Relaxed structures: V11Fe

Films of V11Fe with (001) faces were cut to different thicknesses. Each has the bulk's composition, and bare surfaces. Indices refer to the conventional cell of the ordered crystal (Immm). On the cubic axes of the simpler crystal in which V and Fe aren't told apart, (001) is of the type {110}. The in-plane lattice was held at the bulk's, and all atoms relaxed.

The (001) surface of V11Fe (Immm), 6.2 Å film, relaxed in r2SCAN:
12
Lattice="4.1966 0 0 0 5.9204 0 0 0 17.1525" pbc="T T F"
V 0 0 6.541
V 2.098 1.451 6.588
V 0 2.96 6.575
V 2.098 4.47 6.588
Fe 2.098 0 8.576
V 0 1.458 8.576
V 2.098 2.96 8.576
V 0 4.463 8.576
V 0 0 10.612
V 2.098 1.451 10.565
V 0 2.96 10.577
V 2.098 4.47 10.565

The (001) surface of V11Fe (Immm), 6.2 Å film, relaxed in PBEsol:
12
Lattice="4.165 0 0 0 5.8672 0 0 0 17.1525" pbc="T T F"
V 0 0 6.568
V 2.082 1.44 6.589
V 0 2.934 6.575
V 2.082 4.427 6.589
Fe 2.082 0 8.576
V 0 1.451 8.576
V 2.082 2.934 8.576
V 0 4.416 8.576
V 0 0 10.585
V 2.082 1.44 10.564
V 0 2.934 10.577
V 2.082 4.427 10.564

The (001) surface of V11Fe (Immm), 6.2 Å film, relaxed in r2SCAN+rVV10:
12
Lattice="4.1874 0 0 0 5.9058 0 0 0 17.1525" pbc="T T F"
V 0 0 6.542
V 2.094 1.447 6.586
V 0 2.953 6.574
V 2.094 4.459 6.586
Fe 2.094 0 8.576
V 0 1.455 8.576
V 2.094 2.953 8.576
V 0 4.451 8.576
V 0 0 10.611
V 2.094 1.447 10.567
V 0 2.953 10.578
V 2.094 4.459 10.567

The (001) surface of V11Fe (Immm), 12.4 Å film, relaxed in r2SCAN:
24
Lattice="4.1966 0 0 0 5.9204 0 0 0 23.3389" pbc="T T F"
V 0 0 6.538
V 2.098 1.445 6.623
V 0 2.96 6.628
V 2.098 4.476 6.623
Fe 2.098 0 8.548
V 0 1.445 8.563
V 2.098 2.96 8.573
V 0 4.476 8.563
V 2.098 1.469 10.621
V 0 2.96 10.627
V 2.098 4.451 10.621
V 0 0 10.659
V 2.098 0 12.712
V 0 1.491 12.718
V 2.098 2.96 12.68
V 0 4.43 12.718
V 0 0 14.766
V 2.098 1.515 14.776
Fe 0 2.96 14.791
V 2.098 4.405 14.776
V 2.098 0 16.71
V 0 1.515 16.716
V 0 4.405 16.716
V 2.098 2.96 16.801

The (001) surface of V11Fe (Immm), 12.4 Å film, relaxed in PBEsol:
24
Lattice="4.165 0 0 0 5.8672 0 0 0 23.3389" pbc="T T F"
V 0 0 6.57
V 2.082 1.437 6.634
V 0 2.934 6.633
V 2.082 4.43 6.634
Fe 2.082 0 8.562
V 0 1.442 8.578
V 2.082 2.934 8.59
V 0 4.425 8.578
V 0 0 10.649
V 2.082 1.46 10.628
V 0 2.934 10.64
V 2.082 4.407 10.628
V 2.082 0 12.699
V 0 1.473 12.71
V 2.082 2.934 12.69
V 0 4.394 12.71
V 0 0 14.749
V 2.082 1.492 14.761
Fe 0 2.934 14.777
V 2.082 4.375 14.761
V 2.082 0 16.706
V 0 1.497 16.705
V 0 4.371 16.705
V 2.082 2.934 16.769

The (001) surface of V11Fe (Immm), 12.4 Å film, relaxed in r2SCAN+rVV10:
24
Lattice="4.1874 0 0 0 5.9058 0 0 0 23.3389" pbc="T T F"
V 0 0 6.545
V 2.094 1.442 6.629
V 0 2.953 6.633
V 2.094 4.463 6.629
Fe 2.094 0 8.557
V 0 1.442 8.571
V 2.094 2.953 8.581
V 0 4.464 8.571
V 2.094 1.465 10.623
V 0 2.953 10.629
V 2.094 4.44 10.623
V 0 0 10.66
V 2.094 0 12.709
V 0 1.488 12.716
V 2.094 2.953 12.679
V 0 4.418 12.716
V 0 0 14.758
V 2.094 1.511 14.768
Fe 0 2.953 14.782
V 2.094 4.395 14.768
V 2.094 0 16.706
V 0 1.51 16.71
V 0 4.395 16.71
V 2.094 2.953 16.794

The (001) surface of V11Fe (Immm), 18.6 Å film, relaxed in r2SCAN:
36
Lattice="4.1966 0 0 0 5.9204 0 0 0 29.5252" pbc="T T F"
V 0 0 6.527
V 2.098 1.443 6.608
V 0 2.96 6.612
V 2.098 4.477 6.608
Fe 2.098 0 8.539
V 0 1.446 8.552
V 2.098 2.96 8.562
V 0 4.474 8.552
V 0 0 10.647
V 2.098 1.467 10.605
V 0 2.96 10.611
V 2.098 4.454 10.605
V 2.098 0 12.721
V 0 1.5 12.733
V 2.098 2.96 12.671
V 0 4.42 12.733
V 0 0 14.763
V 2.098 1.519 14.763
Fe 0 2.96 14.763
V 2.098 4.401 14.763
V 2.098 0 16.804
V 0 1.5 16.793
V 0 4.42 16.793
V 2.098 2.96 16.854
V 0 0 18.878
V 2.098 1.467 18.92
V 0 2.96 18.914
V 2.098 4.454 18.92
Fe 2.098 0 20.986
V 0 1.446 20.974
V 2.098 2.96 20.964
V 0 4.474 20.974
V 2.098 1.443 22.917
V 0 2.96 22.913
V 2.098 4.477 22.917
V 0 0 22.998

The (001) surface of V11Fe (Immm), 18.6 Å film, relaxed in PBEsol:
36
Lattice="4.165 0 0 0 5.8672 0 0 0 29.5252" pbc="T T F"
V 0 0 6.579
V 2.082 1.433 6.642
V 0 2.934 6.64
V 2.082 4.434 6.642
Fe 2.082 0 8.571
V 0 1.442 8.584
V 2.082 2.934 8.593
V 0 4.425 8.584
V 2.082 1.457 10.631
V 0 2.934 10.64
V 2.082 4.41 10.631
V 0 0 10.657
V 2.082 0 12.724
V 0 1.482 12.737
V 2.082 2.934 12.693
V 0 4.385 12.737
V 0 0 14.763
V 2.082 1.497 14.763
Fe 0 2.934 14.763
V 2.082 4.37 14.763
V 2.082 0 16.801
V 0 1.482 16.788
V 2.082 2.934 16.832
V 0 4.385 16.788
V 0 0 18.868
V 2.082 1.457 18.894
V 0 2.934 18.886
V 2.082 4.41 18.894
V 0 1.442 20.941
V 2.082 2.934 20.932
V 0 4.425 20.941
Fe 2.082 0 20.954
V 0 0 22.947
V 2.082 1.433 22.883
V 0 2.934 22.885
V 2.082 4.434 22.883

The (001) surface of V11Fe (Immm), 18.6 Å film, relaxed in r2SCAN+rVV10:
36
Lattice="4.1874 0 0 0 5.9058 0 0 0 29.5252" pbc="T T F"
V 0 0 6.542
V 2.094 1.441 6.621
V 0 2.953 6.625
V 2.094 4.465 6.621
Fe 2.094 0 8.556
V 0 1.443 8.568
V 2.094 2.953 8.579
V 0 4.463 8.568
V 2.094 1.463 10.615
V 0 2.953 10.622
V 2.094 4.443 10.615
V 0 0 10.658
V 2.094 0 12.726
V 0 1.496 12.738
V 2.094 2.953 12.677
V 0 4.409 12.738
V 0 0 14.763
V 2.094 1.515 14.763
Fe 0 2.953 14.763
V 2.094 4.391 14.763
V 2.094 0 16.799
V 0 1.496 16.787
V 2.094 2.953 16.848
V 0 4.409 16.787
V 0 0 18.868
V 2.094 1.463 18.91
V 0 2.953 18.904
V 2.094 4.443 18.91
V 2.094 2.953 20.947
Fe 2.094 0 20.969
V 0 1.443 20.958
V 0 4.463 20.958
V 2.094 1.441 22.904
V 0 2.953 22.9
V 2.094 4.465 22.904
V 0 0 22.983
